Relaxed point defects in Cd2SrHgGeS6 (Cc)

Each is one defect in a periodic cell, named by the atoms that it adds and removes. Nearby atoms may have rearranged, and its site needn't be the most stable one. Unless it was free, the lattice is the bulk crystal's, which may come from another functional.

One S vacancy (Cd12Ge6Hg6S35Sr6, charge +2), relaxed in r2SCAN:
65
Lattice="-3.9619 0 11.9045 6.535 -10.9441 0.0114 6.535 10.9441 0.0114" pbc="T T T"
Cd 6.799 -10.133 0.021
Cd 6.844 4.474 0.02
S 6.683 1.957 0.12
S 6.698 9.268 0.17
S 3.369 0.436 1.732
S 9.963 4.067 1.748
S 9.875 -3.224 1.752
S 3.432 -3.255 2.214
Cd 5.832 8.059 2.236
S 9.899 0.464 2.259
Cd 5.841 0.847 2.251
S 3.12 4.101 2.286
S 6.817 5.599 2.322
S 6.765 -1.657 2.378
S 0.225 1.712 2.405
Ge 8.984 -1.453 2.743
Cd 5.631 -7.037 2.819
Ge 2.461 -5.127 2.754
Ge 2.391 2.093 2.817
Sr 2.649 -1.151 4.262
Sr 2.646 6.281 4.34
Sr 9.018 2.507 4.361
S -0.04 -2.174 4.531
S 6.393 1.459 4.593
S 6.553 -5.81 4.692
S 2.61 -5.491 4.965
S 9.113 -1.752 4.969
S 2.593 1.791 5.017
Hg 6.883 -0.724 5.85
Hg 6.923 6.597 5.799
Cd 4.864 10.106 5.948
S 4.771 -9.256 6.023
Cd 4.825 2.829 6.015
Hg 0.439 2.901 5.969
Cd 4.825 -4.533 6.066
S 4.753 -2.026 6.092
S 4.766 5.326 6.109
S 1.405 -0.429 7.612
S 7.935 3.226 7.62
S 7.903 -4.038 7.707
Cd 3.891 -8.07 8.079
Cd 3.909 -0.742 8.094
Cd 3.859 6.521 8.15
S 1.472 -4.044 8.187
S 7.984 -0.406 8.206
S 4.806 8.955 8.242
S 4.829 1.715 8.314
S 1.527 3.296 8.256
S 4.813 -5.662 8.374
Ge 0.457 -2.167 8.617
Ge 7.022 1.482 8.669
Ge 0.484 5.152 8.72
Sr 0.574 -6.168 10.041
Sr 0.694 1.084 10.068
Sr 7.228 -2.528 10.226
S 4.628 -1.34 10.435
S -2.054 2.055 10.409
S 4.492 5.794 10.48
S 0.478 -1.813 10.855
S 7.214 1.921 10.888
S 0.623 5.494 10.955
Hg -1.711 -3.038 11.843
Cd 2.756 -1.94 11.849
Hg 5.008 0.89 11.778
Hg -1.108 3.81 11.768

One S vacancy (Cd12Ge6Hg6S35Sr6, charge -2), relaxed in r2SCAN:
65
Lattice="-3.9619 0 11.9045 6.535 -10.9441 0.0114 6.535 10.9441 0.0114" pbc="T T T"
S 6.863 -5.333 0.026
S 6.827 1.917 0.117
S 6.578 9.288 0.199
Cd 7.613 4.247 0.27
S 3.379 0.536 1.761
S 9.914 4.113 1.819
S 9.825 -3.327 1.903
Cd 6.047 -6.408 2.082
S 3.375 -3.2 2.243
S 9.916 0.389 2.246
Cd 5.874 0.83 2.207
S 6.801 -8.904 2.254
S 6.757 -1.635 2.29
S 6.801 5.625 2.303
Cd 5.771 8.052 2.258
S 3.401 4.17 2.618
Ge 2.424 -5.068 2.818
Ge 8.939 -1.497 2.769
Ge 2.436 2.271 2.823
Sr 2.616 -1.098 4.231
Sr 9.168 2.557 4.315
S 6.369 -5.823 4.51
S 6.47 1.525 4.543
S -0.061 -2.157 4.555
Sr 2.504 6.241 4.567
S 2.561 -5.438 5.015
S 9.052 -1.721 4.996
S 2.44 1.741 5.029
Hg 6.773 -0.684 5.824
Cd 4.691 2.742 5.896
Hg 6.863 6.624 5.907
S 4.778 -9.261 5.986
Cd 4.819 10.132 5.995
Cd 4.872 -4.543 6.117
S 4.652 -2.01 6.123
Hg 0.359 3.145 6.058
S 4.78 5.249 6.155
S 7.906 -4.024 7.503
S 7.907 3.264 7.663
S 1.329 -0.302 7.774
Cd 3.893 -8.16 8.178
S 1.499 -3.896 8.19
Cd 3.812 -0.795 8.215
S 7.862 -0.352 8.156
Cd 3.736 6.381 8.171
S 4.777 8.82 8.2
S 4.734 -5.722 8.325
S 4.749 1.663 8.252
S 1.389 3.427 8.331
Ge 0.4 -2.08 8.718
Ge 6.939 1.552 8.688
Ge 0.396 5.316 9.137
S -2.211 1.097 9.89
Sr 7.311 -2.576 10.003
Sr 0.801 -6.058 10.121
Sr 0.567 1.311 10.282
S 4.566 -1.637 10.478
S 4.569 5.867 10.505
S 0.541 -1.742 10.943
S 7.061 1.935 10.907
Hg -0.848 4.02 11.521
Hg 4.992 0.507 11.741
Hg -1.715 -2.786 11.761
Cd 2.88 -9.978 11.856
Cd 2.781 -2.864 11.915

One Sr vacancy (Cd12Ge6Hg6S36Sr5, charge -2), relaxed in r2SCAN:
65
Lattice="-3.9619 0 11.9045 6.535 -10.9441 0.0114 6.535 10.9441 0.0114" pbc="T T T"
S 6.768 2.004 0.123
S 6.8 9.301 0.144
S 3.374 0.408 1.748
S 9.937 -3.196 1.755
S 9.843 3.97 1.944
Cd 5.809 -6.458 2.108
Cd 5.889 0.79 2.156
S 3.403 4.055 2.223
Cd 5.921 8.107 2.201
S 6.779 -8.932 2.291
S 3.345 -3.271 2.262
S 6.783 -1.676 2.3
S 9.861 0.468 2.306
S 6.753 5.628 2.338
Ge 8.962 -1.457 2.749
Ge 2.427 2.172 2.714
Ge 2.405 -5.166 2.805
Sr 2.666 6.175 4.241
Sr 2.67 -1.12 4.275
S 6.5 -5.792 4.494
S -0.032 -2.135 4.537
S 6.424 1.458 4.517
Sr 9.119 2.525 4.509
S 2.565 1.825 4.942
S 2.539 -5.444 5.032
S 9.098 -1.836 4.972
Hg 0.35 2.971 5.778
Hg 6.89 -0.663 5.869
Cd 4.84 -4.543 5.955
Cd 4.838 2.815 5.979
Hg 6.903 6.7 5.984
Cd 4.834 10.061 5.991
S 4.751 -2.025 6.109
S 4.735 5.323 6.078
S 4.795 -9.315 6.19
S 7.97 3.148 7.518
S 1.405 -0.409 7.715
S 8.008 -4.053 7.772
Cd 3.899 -0.829 8.197
S 7.877 -0.427 8.247
S 4.806 1.64 8.25
S 1.431 3.254 8.17
Cd 3.832 -8.063 8.259
S 4.84 -5.624 8.276
S 1.384 -4.081 8.276
Cd 3.984 6.387 8.282
S 4.811 8.924 8.283
Ge 0.473 -2.178 8.725
Ge 7.006 1.553 8.696
Ge 0.487 5.144 8.705
Sr 0.697 1.144 10.207
Sr 7.214 -2.544 10.296
S 4.513 -1.504 10.54
S -1.969 2.177 10.529
S 4.753 5.632 10.525
S 0.565 -1.756 10.94
S 7.148 1.943 10.895
S 0.606 5.434 10.937
Hg -1.597 -3.137 11.699
Hg 5.023 0.767 11.708
Hg 4.793 -6.445 11.778
Cd 2.803 -10.044 11.857
S 2.601 -5.339 11.9
Cd 2.798 -2.853 11.888
Cd 2.968 4.542 11.894

One Sr vacancy (Cd12Ge6Hg6S36Sr5, charge -1, atomic moments summing to 0.7 μB), relaxed in r2SCAN:
65
Lattice="-3.9619 0 11.9045 6.535 -10.9441 0.0114 6.535 10.9441 0.0114" pbc="T T T"
S 6.651 -5.288 0.077
S 6.766 1.99 0.132
S 6.794 9.299 0.16
S 9.933 -3.194 1.747
S 3.369 0.411 1.733
S 9.826 3.978 1.937
Cd 5.783 -6.488 2.122
Cd 5.876 0.79 2.171
S 3.385 4.06 2.213
Cd 5.902 8.115 2.225
S 6.775 -8.938 2.288
S 3.371 -3.279 2.271
S 6.781 -1.673 2.314
S 9.872 0.468 2.301
S 6.753 5.641 2.328
Ge 8.967 -1.453 2.747
Ge 2.423 2.168 2.71
Ge 2.398 -5.159 2.811
Sr 2.651 6.188 4.239
Sr 2.678 -1.106 4.264
S 6.493 -5.796 4.485
S 6.419 1.45 4.528
Sr 9.115 2.507 4.508
S -0.016 -2.153 4.561
S 2.562 1.833 4.938
S 2.538 -5.448 5.041
S 9.1 -1.828 4.97
Hg 0.342 2.972 5.769
Hg 6.891 -0.677 5.868
Cd 4.856 -4.542 5.955
Cd 4.832 2.795 5.986
Hg 6.885 6.647 5.953
Cd 4.833 10.061 5.986
S 4.748 -2.029 6.104
S 4.731 5.309 6.078
S 4.797 -9.32 6.191
S 7.964 3.163 7.525
S 7.991 -4.053 7.748
S 1.421 -0.451 7.702
Cd 3.831 -8.066 8.244
Cd 3.931 -0.821 8.188
S 7.884 -0.424 8.244
S 1.448 3.26 8.152
S 4.841 -5.632 8.273
S 1.396 -4.082 8.279
S 4.809 1.648 8.266
Cd 3.947 6.392 8.251
S 4.797 8.915 8.283
Ge 0.447 -2.174 8.728
Ge 7.013 1.554 8.694
Ge 0.489 5.139 8.694
Sr 0.713 1.151 10.19
Sr 7.217 -2.55 10.288
S 4.526 -1.487 10.533
S -1.966 2.166 10.516
S 4.689 5.703 10.529
S 0.565 -1.763 10.938
S 7.154 1.941 10.897
S 0.616 5.43 10.927
Hg -1.591 -3.086 11.749
Hg 5.027 0.776 11.72
Hg 4.822 -6.508 11.753
Cd 2.81 -10.048 11.859
Cd 2.808 -2.782 11.889
Cd 2.953 4.511 11.908

One Hg vacancy (Cd12Ge6Hg5S36Sr6, charge -2), relaxed in r2SCAN:
65
Lattice="-3.9619 0 11.9045 6.535 -10.9441 0.0114 6.535 10.9441 0.0114" pbc="T T T"
S 6.882 -5.279 0.083
Cd 6.694 -2.844 0.068
S 6.764 2.078 0.174
S 6.678 9.302 0.174
S 9.904 -3.205 1.745
S 3.396 0.413 1.773
S 9.979 4.077 1.793
Cd 6.014 -6.4 2.094
S 3.376 -3.209 2.222
Cd 5.858 0.909 2.226
Cd 5.864 8.073 2.24
S 6.84 -8.894 2.301
S 6.774 -1.576 2.321
S 9.914 0.432 2.271
S 6.819 5.636 2.316
S 3.615 4.016 2.389
Ge 2.472 -5.123 2.729
Ge 2.503 2.231 2.727
Ge 8.96 -1.465 2.752
Sr 2.704 6.122 4.199
Sr 2.65 -1.117 4.256
Sr 9.198 2.578 4.283
S 6.524 -5.788 4.521
S -0.032 -2.174 4.559
S 6.518 1.508 4.584
S 2.587 -5.434 4.966
S 9.085 -1.856 4.973
S 2.529 1.763 4.974
Hg 6.875 -0.692 5.848
Hg 0.365 2.992 5.823
Cd 4.754 2.767 5.921
Hg 6.889 6.57 5.867
S 4.754 -9.311 6.05
Cd 4.896 -4.545 6.013
Cd 4.813 10.067 5.951
S 4.726 -2.021 6.11
S 4.734 5.289 6.152
S 1.37 -0.389 7.712
S 7.94 3.191 7.699
S 7.895 -4.06 7.791
Cd 3.892 -8.247 8.214
S 1.416 -4.015 8.216
Cd 3.867 -0.82 8.192
S 1.434 3.26 8.184
Cd 3.843 6.462 8.23
S 4.776 8.927 8.247
S 4.795 -5.72 8.254
S 7.843 -0.48 8.259
S 4.786 1.644 8.254
Ge 0.423 -2.132 8.703
Ge 6.969 1.471 8.713
Ge 0.43 5.112 8.794
Sr 0.84 -6.181 10.263
Sr 0.661 1.211 10.266
Sr 7.092 -2.646 10.362
S 4.431 -1.495 10.544
S -2 2.055 10.452
S 4.626 5.773 10.519
S 0.526 -1.75 10.914
S 7.102 1.823 10.931
S 0.482 5.378 10.985
Hg -1.678 -2.924 11.729
Hg 4.884 0.708 11.761
Cd 2.77 4.618 11.841
Cd 2.92 -10.043 11.889

One Cd vacancy (Cd11Ge6Hg6S36Sr6, charge -2), loosely relaxed in r2SCAN:
65
Lattice="-3.9619 0 11.9045 6.535 -10.9441 0.0114 6.535 10.9441 0.0114" pbc="T T T"
S 6.72 1.968 0.126
Cd 7.05 4.462 0.135
S 6.709 9.316 0.099
Cd 6.831 -10.032 0.162
S 6.678 -5.2 0.493
S 9.731 4.186 1.542
S 9.891 -3.265 1.745
S 3.568 0.382 1.845
S 3.254 -3.166 2.241
S 10.022 0.312 2.247
S 3.393 3.97 2.227
Cd 5.837 8.184 2.201
S 6.798 -1.582 2.265
S 6.68 5.721 2.328
Cd 6.002 0.931 2.358
S 0.326 1.646 2.551
Ge 2.354 -5.105 2.703
Ge 8.961 -1.526 2.755
Ge 2.472 2.08 2.795
Sr 9.869 2.704 4.051
Sr 2.292 6.012 4.069
S 6.159 -6.086 4.349
Sr 2.541 -1.078 4.295
S -0.112 -2.169 4.566
S 6.92 1.69 4.579
S 2.533 -5.455 4.931
S 9.038 -1.964 4.965
S 2.729 1.821 5.035
Hg 6.913 -0.577 5.782
Hg 0.445 3.099 5.832
Hg 6.825 6.521 5.773
Cd 4.956 -4.552 5.921
Cd 5.023 2.813 5.898
S 4.598 5.314 5.92
S 4.785 -1.986 6.024
Cd 4.723 10.043 5.961
S 4.824 -9.368 6.255
S 7.866 -4.121 7.69
S 1.393 -0.443 7.703
S 7.912 3.331 7.918
Cd 3.866 6.472 8.047
Cd 3.912 -0.78 8.104
Cd 3.858 -8.143 8.235
S 1.313 -4.129 8.2
S 7.934 -0.378 8.213
S 4.826 1.682 8.232
S 1.379 3.198 8.229
S 4.777 -5.652 8.272
S 4.767 8.938 8.275
Ge 0.428 -2.2 8.67
Ge 0.417 5.093 8.75
Ge 6.991 1.515 8.769
Sr 7.208 -2.58 10.22
Sr 0.609 1.093 10.265
S 4.474 5.813 10.394
S 4.543 -1.472 10.452
Sr 0.697 -6.12 10.555
S -2.038 2.19 10.589
S 0.577 -1.844 10.887
S 0.591 5.413 10.95
S 7.117 1.816 10.997
Hg -1.656 -3.007 11.744
Hg 4.738 -6.435 11.819
Cd 2.908 -2.809 11.849
Hg 4.909 0.702 11.805

One Cd vacancy (Cd11Ge6Hg6S36Sr6, charge -1, atomic moments summing to 0.6 μB), loosely relaxed in r2SCAN:
65
Lattice="-3.9619 0 11.9045 6.535 -10.9441 0.0114 6.535 10.9441 0.0114" pbc="T T T"
Hg 8.848 -6.548 0.024
S 6.724 1.971 0.146
Cd 6.962 4.476 0.121
S 6.66 9.325 0.127
Cd 6.83 -10.036 0.159
S 9.796 4.201 1.535
S 9.86 -3.318 1.794
S 3.521 0.396 1.82
S 3.261 -3.146 2.24
S 10.018 0.289 2.244
Cd 5.813 8.157 2.215
S 6.786 -1.616 2.312
Cd 5.965 0.902 2.336
S 3.389 3.999 2.271
S 6.703 5.706 2.346
S 0.293 1.741 2.514
Ge 2.384 -5.094 2.688
Ge 8.968 -1.549 2.778
Ge 2.436 2.082 2.796
Sr 9.7 2.655 4.062
Sr 2.582 -1.073 4.313
Sr 2.402 6.053 4.268
S 6.262 -6.019 4.384
S -0.087 -2.14 4.555
S 6.85 1.629 4.575
S 2.559 -5.45 4.917
S 9.056 -1.92 4.994
S 2.702 1.845 5.026
Hg 6.894 -0.617 5.809
Hg 0.4 3.04 5.835
Hg 6.87 6.58 5.769
Cd 4.939 -4.566 5.929
Cd 5.019 2.78 5.933
S 4.699 5.288 5.996
Cd 4.758 10.058 5.976
S 4.78 -2.01 6.068
S 4.782 -9.34 6.225
S 7.885 -4.134 7.669
S 1.403 -0.461 7.706
S 7.901 3.294 7.856
Cd 3.911 -0.805 8.138
Cd 3.873 6.477 8.065
Cd 3.848 -8.122 8.243
S 1.295 -4.15 8.221
S 7.952 -0.397 8.213
S 1.385 3.19 8.235
S 4.782 -5.648 8.285
S 4.822 1.658 8.254
S 4.773 8.939 8.28
Ge 0.431 -2.207 8.683
Ge 0.426 5.085 8.734
Ge 6.996 1.489 8.754
Sr 7.244 -2.586 10.184
Sr 0.621 1.092 10.26
Sr 0.506 -6.212 10.415
S 4.393 5.869 10.435
S 4.589 -1.456 10.476
S -2.033 2.185 10.588
S 0.558 -1.834 10.901
S 0.614 5.429 10.946
S 7.129 1.795 10.98
S 2.865 -5.147 11.776
Hg -1.699 -2.94 11.764
Hg 4.924 0.722 11.813
Cd 2.882 -2.651 11.884

One Ge vacancy (Cd12Ge5Hg6S36Sr6, charge -4), loosely relaxed in r2SCAN:
65
Lattice="-3.9619 0 11.9045 6.535 -10.9441 0.0114 6.535 10.9441 0.0114" pbc="T T T"
Cd 6.913 4.544 0.034
S 6.866 1.968 0.185
S 6.685 -5.266 0.255
S 3.379 0.444 1.685
S 9.891 -3.271 1.919
S 9.836 3.968 1.925
S 3.272 -3.315 2.094
S 6.73 -9.046 2.233
S 9.918 0.457 2.244
Cd 5.865 0.826 2.203
Cd 5.878 8.107 2.229
Cd 5.816 -6.6 2.262
S 6.783 -1.636 2.323
S 6.724 5.622 2.332
S 3.178 4.117 2.396
Ge 2.369 2.13 2.736
Ge 2.37 -5.174 2.819
Ge 8.979 -1.435 2.768
Sr 2.789 -1.271 4.168
S 0.017 -2.085 4.532
Sr 9.132 2.548 4.496
S 6.351 -5.761 4.587
S 6.402 1.495 4.57
Sr 2.52 6.327 4.579
S 2.462 1.592 4.894
S 2.546 -5.399 5.013
S 9.118 -1.601 4.984
Hg 6.789 -0.685 5.911
Hg 6.851 6.584 5.882
Cd 4.572 2.716 5.989
Cd 4.937 10.191 6.032
S 4.924 -9.171 6.086
Hg 0.534 3.287 6.088
S 4.764 5.248 6.149
S 4.709 -2.079 6.211
Cd 5.535 -4.53 6.78
S 7.976 -3.859 7.386
S 7.995 3.006 7.523
S 1.336 -0.101 7.903
S 2.174 3.198 7.888
S 1.521 -3.616 8.096
Cd 4.007 -8.033 8.162
Cd 3.773 -0.825 8.228
S 7.883 -0.564 8.308
S 4.865 1.567 8.305
Cd 3.174 5.51 8.291
S 4.745 9.013 8.254
S 4.203 -5.571 8.583
Ge 0.332 -1.89 8.745
Ge 7.036 1.389 8.717
Sr 1.241 -6.004 9.732
Sr 7.099 -3.059 10.035
Sr 0.788 1.921 10.094
S 4.705 5.613 10.367
S 4.565 -1.592 10.535
S -2.06 2.146 10.516
S 0.745 5.006 10.754
S 7.189 1.97 10.886
S 0.466 -1.683 10.987
Hg -1.723 -3.065 11.506
Hg 5.006 -6.294 11.703
Hg 5.047 0.652 11.704
Cd 2.843 -10.199 11.805
Cd 2.703 -2.719 11.882
S 2.605 9.149 11.906

One Ge vacancy (Cd12Ge5Hg6S36Sr6, charge -3, atomic moments summing to 0.6 μB), loosely relaxed in r2SCAN:
65
Lattice="-3.9619 0 11.9045 6.535 -10.9441 0.0114 6.535 10.9441 0.0114" pbc="T T T"
S 6.574 9.277 0.04
S 6.654 1.98 0.076
S 6.644 -5.302 0.214
S 9.87 -3.217 1.838
S 3.333 0.365 1.791
S 9.868 4.052 1.793
S 3.193 -3.241 2.078
S 9.876 0.529 2.181
Cd 5.828 0.828 2.183
S 6.672 5.615 2.247
Cd 5.852 8.11 2.197
S 6.724 -9.004 2.326
Cd 5.838 -6.532 2.295
S 6.787 -1.611 2.291
S 3.274 4.054 2.405
Ge 2.318 -5.142 2.719
Ge 8.984 -1.388 2.716
Ge 2.374 2.105 2.799
Sr 2.681 -1.316 4.332
Sr 9.277 2.623 4.415
S 6.555 1.571 4.487
Sr 2.61 6.359 4.509
S 6.476 -5.839 4.629
S -0.083 -2.185 4.553
S 2.527 -5.36 4.917
S 9.165 -1.582 4.924
S 2.51 1.621 4.97
Hg 6.903 -0.603 5.817
Hg 6.786 6.454 5.842
Cd 4.719 2.671 5.863
Cd 4.93 10.191 6.069
S 4.868 -9.167 6.225
S 4.864 -2.04 6.155
Hg 0.527 3.215 6.215
S 4.684 5.15 6.172
Cd 5.853 -4.393 6.691
S 8.219 -3.732 7.345
S 1.495 -0.486 7.637
S 8.011 3.299 7.724
S 1.423 -4.068 8.186
Cd 3.975 -0.78 8.183
S 8.043 -0.357 8.195
S 1.927 3.052 8.191
Cd 3.987 -7.886 8.279
S 4.912 1.661 8.252
Cd 3.016 5.332 8.261
S 4.848 8.972 8.278
S 4.721 -5.452 8.65
Ge 0.451 -2.172 8.661
Ge 7.091 1.523 8.697
Sr 7.247 -2.761 9.927
Sr 0.654 1.184 10.008
Sr 0.597 -6.109 10.198
S 4.38 5.719 10.417
S 4.606 -1.534 10.512
S -2 2.181 10.576
S 0.433 5.393 10.711
S 0.586 -1.807 10.897
S 7.143 1.898 10.921
Hg -1.763 -2.955 11.529
Hg 4.892 0.733 11.699
Cd 2.584 4.535 11.822
Cd 2.853 -10.092 11.892
Hg 4.96 -6.442 11.873
Cd 2.842 -2.781 11.894

One interstitial S atom (Cd12Ge6Hg6S37Sr6, charge -2), loosely relaxed in r2SCAN:
67
Lattice="-3.9619 0 11.9045 6.535 -10.9441 0.0114 6.535 10.9441 0.0114" pbc="T T T"
Cd 6.721 -10.036 0.113
S 6.798 -5.323 0.101
Cd 6.794 -2.777 0.203
S 6.937 9.35 0.176
S 10.047 -3.055 1.655
S 10.01 4.052 1.694
S 3.495 0.38 1.873
S 8.466 0.658 1.919
Cd 5.955 -6.379 2.225
S 6.835 5.705 2.25
S 6.957 -8.821 2.348
S 3.48 -3.315 2.318
S 3.567 4.069 2.292
Cd 5.951 8.393 2.326
Cd 5.982 0.389 2.456
S 6.862 -2.151 2.604
Ge 2.452 -5.204 2.732
Ge 9.208 -1.271 2.799
Ge 2.598 2.183 2.813
S 11.274 -0.149 3.125
Sr 9.568 2.215 4.115
Sr 2.675 6.328 4.082
Sr 2.653 -1.139 4.326
S 6.599 -5.777 4.571
S 0.192 -2.528 4.711
S 6.606 1.571 4.71
S 2.643 -5.749 4.927
S 9.112 -1.826 5.049
S 2.601 1.815 5.035
Cd 4.979 10.059 5.674
Hg 0.339 2.982 5.842
Cd 4.806 -4.575 5.897
Hg 6.995 -0.62 5.892
S 4.852 -2.062 5.984
Hg 6.973 6.234 5.951
Cd 4.86 2.762 6.066
S 4.636 5.263 6.09
S 4.833 -9.304 6.426
S 1.503 -0.576 7.57
S 7.9 -3.894 7.839
S 7.808 3.244 7.957
Cd 3.96 -1.027 8.067
Cd 3.868 6.562 8.143
S 1.468 3.402 8.184
S 4.89 8.965 8.151
Cd 3.785 -7.952 8.278
S 4.79 -5.548 8.275
S 1.376 -4.233 8.34
S 7.968 -0.425 8.322
S 4.778 1.506 8.318
Ge 0.498 -2.262 8.647
Ge 0.443 5.256 8.718
Ge 6.957 1.415 8.88
Sr 0.466 1.106 9.827
S 4.447 -1.653 10.437
Sr 0.562 -6.336 10.512
Sr 7.239 -2.409 10.483
S 4.508 5.864 10.487
S -2.094 2.189 10.573
S 0.656 -1.758 10.856
S 0.529 5.599 10.938
S 6.919 1.61 11.108
Hg 4.09 0.694 11.186
Hg -1.451 -2.957 11.815
S 2.248 2.17 11.819
Hg 5.013 -6.641 11.882
Cd 2.802 4.584 11.859

One interstitial S atom (Cd12Ge6Hg6S37Sr6, charge -1, atomic moments summing to 0.7 μB), loosely relaxed in r2SCAN:
67
Lattice="-3.9619 0 11.9045 6.535 -10.9441 0.0114 6.535 10.9441 0.0114" pbc="T T T"
S 6.415 2.058 0.043
Cd 6.759 4.552 0.028
Cd 6.755 -10.07 0.131
Cd 6.785 -2.756 0.111
S 6.762 -5.285 0.159
S 6.846 9.309 0.179
S 9.96 -3.134 1.699
S 9.983 4.048 1.749
S 3.46 0.391 1.826
S 8.975 0.675 1.952
Cd 5.922 -6.393 2.264
S 3.433 -3.283 2.301
Cd 6.028 0.664 2.259
S 3.562 4.05 2.262
S 6.816 5.65 2.329
Cd 5.903 8.22 2.279
S 6.919 -8.824 2.352
S 6.783 -1.835 2.436
Ge 2.456 -5.182 2.762
Ge 9.099 -1.388 2.81
Ge 2.57 2.175 2.778
S 11.199 -0.153 3.163
Sr 2.754 6.192 4.183
Sr 2.611 -1.12 4.282
Sr 9.519 2.333 4.279
S 6.606 -5.803 4.602
S 6.629 1.58 4.588
S 0.064 -2.405 4.668
S 2.643 -5.646 4.967
S 9.004 -1.922 5.03
S 2.614 1.823 5.007
Hg 6.886 -0.631 5.796
Cd 4.818 10.031 5.796
Cd 4.861 -4.558 5.945
Hg 0.374 2.93 5.868
Hg 6.977 6.371 5.938
S 4.778 -2.046 5.988
Cd 4.893 2.747 5.997
S 4.719 5.243 6.142
S 4.845 -9.328 6.436
S 1.429 -0.516 7.623
S 7.923 -3.987 7.787
S 7.852 3.25 7.865
Cd 3.898 -0.959 8.064
S 7.961 -0.428 8.209
S 1.467 3.325 8.244
Cd 3.879 6.499 8.186
S 4.826 8.934 8.211
Cd 3.812 -7.984 8.296
S 4.807 -5.577 8.302
S 1.396 -4.168 8.316
S 4.792 1.539 8.27
Ge 0.457 -2.231 8.668
Ge 0.459 5.196 8.735
Ge 6.981 1.425 8.773
Sr 0.496 1.096 10.011
Sr 7.254 -2.459 10.337
Sr 0.607 -6.29 10.432
S 4.473 -1.655 10.398
S 4.501 5.803 10.528
S -2.098 2.198 10.599
S 0.602 -1.783 10.882
S 6.988 1.658 11.008
S 0.559 5.556 10.955
Hg 4.417 0.69 11.262
Hg -1.523 -2.982 11.811
Hg 4.959 -6.589 11.876

One interstitial Sr atom (Cd12Ge6Hg6S36Sr7, charge +2), relaxed in r2SCAN:
67
Lattice="-3.9619 0 11.9045 6.535 -10.9441 0.0114 6.535 10.9441 0.0114" pbc="T T T"
Cd 6.895 -10.253 0.047
S 6.873 1.988 0.141
Cd 6.922 4.48 0.067
S 6.734 9.147 0.115
S 3.597 0.38 1.74
S 9.901 -3.395 1.797
S 9.828 3.99 1.796
S 6.89 -1.502 2.009
Sr 6.196 -7.022 2.071
S 2.788 4.038 2.2
Cd 5.855 8.027 2.21
S 3.206 -3.249 2.265
S 10.039 0.291 2.278
Cd 5.98 1.022 2.269
S 6.725 5.57 2.364
S 0.372 1.171 2.595
Ge 9.047 -1.594 2.724
Ge 2.371 -5.253 2.798
Ge 2.447 1.962 2.762
Cd 5.659 -3.488 2.885
S 6.367 -5.325 4.34
Sr 2.478 -1.064 4.258
Sr 9.225 2.455 4.313
Sr 2.702 6.053 4.428
S -0.13 -2.197 4.542
S 6.58 1.438 4.618
S 8.987 -1.936 4.94
S 2.548 -5.563 5.01
S 2.8 1.833 5.001
Hg 6.956 6.637 5.821
Hg 6.846 -0.764 5.903
S 4.66 -2.007 6.002
Cd 4.676 9.94 5.951
S 4.806 -9.409 6.094
Cd 4.74 -4.54 6.117
Cd 5.067 2.797 6.092
Hg 0.612 2.117 6.196
S 4.876 5.265 6.17
S 8.033 3.118 7.636
S 7.971 -4.182 7.653
S 1.412 -0.351 7.755
S 1.558 -3.947 8.145
Cd 3.934 -0.728 8.088
Cd 3.929 -8.302 8.208
S 8.022 -0.469 8.202
Cd 3.914 6.423 8.188
S 4.882 -5.841 8.258
S 1.643 3.165 8.296
S 4.793 8.909 8.283
S 4.9 1.691 8.371
Ge 0.451 -2.143 8.661
Ge 7.087 1.428 8.738
Ge 0.539 5.009 8.664
Sr 0.742 -6.156 9.985
Sr 7.273 -2.654 10.153
S 4.709 -1.389 10.386
Sr 0.698 1.14 10.373
S 4.586 5.695 10.485
S -2.022 2.126 10.573
S 0.565 -1.813 10.892
S 0.622 5.366 10.898
S 7.294 1.87 10.957
Hg 4.797 -6.408 11.5
Cd 2.961 -2.689 11.505
Hg -1.633 -3.003 11.555
Hg 5.088 0.749 11.801
S 2.68 -5.11 11.901

One interstitial Hg atom (Cd12Ge6Hg7S36Sr6, charge +2), loosely relaxed in r2SCAN:
67
Lattice="-3.9619 0 11.9045 6.535 -10.9441 0.0114 6.535 10.9441 0.0114" pbc="T T T"
Cd 6.789 -2.755 0.026
Cd 6.778 4.546 0.069
S 6.727 9.264 0.146
S 6.739 -5.261 0.216
S 6.698 2.034 0.212
S 9.883 -3.199 1.743
S 3.355 0.353 1.732
S 9.846 4.01 1.865
S 6.847 -8.718 2.021
S 3.416 -3.322 2.205
Cd 5.844 0.796 2.248
S 3.452 4.008 2.246
Cd 5.845 7.97 2.19
Cd 5.713 -6.227 2.294
S 6.749 -1.653 2.345
S 9.722 0.506 2.315
S 6.728 5.594 2.432
Ge 2.488 2.124 2.716
Ge 2.382 -5.144 2.779
Ge 8.918 -1.509 2.795
Hg 5.636 -10.644 3.059
Sr 2.672 6.144 4.228
S -0.153 -1.69 4.304
Sr 2.737 -1.254 4.258
Sr 9.034 2.632 4.461
S 6.518 -5.812 4.604
S 6.408 1.475 4.594
S 2.434 1.702 4.912
S 2.619 -5.355 5.023
S 9.084 -1.89 4.996
Hg 6.91 -0.697 5.847
Hg 0.336 2.966 5.889
Cd 4.646 2.645 5.97
S 4.724 -9.327 6.065
Cd 4.952 -4.49 6.079
S 4.792 -2.007 6.146
S 4.675 5.188 6.138
Cd 4.716 10.023 6.146
Hg 6.994 5.811 6.312
S 7.911 -4.09 7.709
S 1.357 -0.479 7.677
S 7.925 3.226 7.731
Cd 3.912 -8.096 8.139
Cd 3.839 -0.874 8.183
S 8.015 -0.385 8.199
S 1.427 3.233 8.21
Cd 3.807 6.347 8.245
S 4.797 -5.654 8.335
S 1.567 -4.082 8.335
S 4.778 1.605 8.299
S 4.819 8.771 8.3
Ge 0.474 -2.222 8.716
Ge 6.967 1.454 8.7
Ge 0.452 5.118 8.733
Sr 7.21 -2.533 10.192
Sr 0.714 1.089 10.215
Sr 0.708 -6.222 10.324
S -1.948 2.189 10.445
S 4.521 -1.525 10.512
S 4.54 5.725 10.554
S 0.569 -1.821 10.931
S 7.103 1.766 10.935
S 0.582 5.483 10.949
Hg 4.775 0.77 11.532
Cd 2.924 -10.16 11.653
Hg -1.625 -2.993 11.74
Hg 4.894 -6.579 11.805
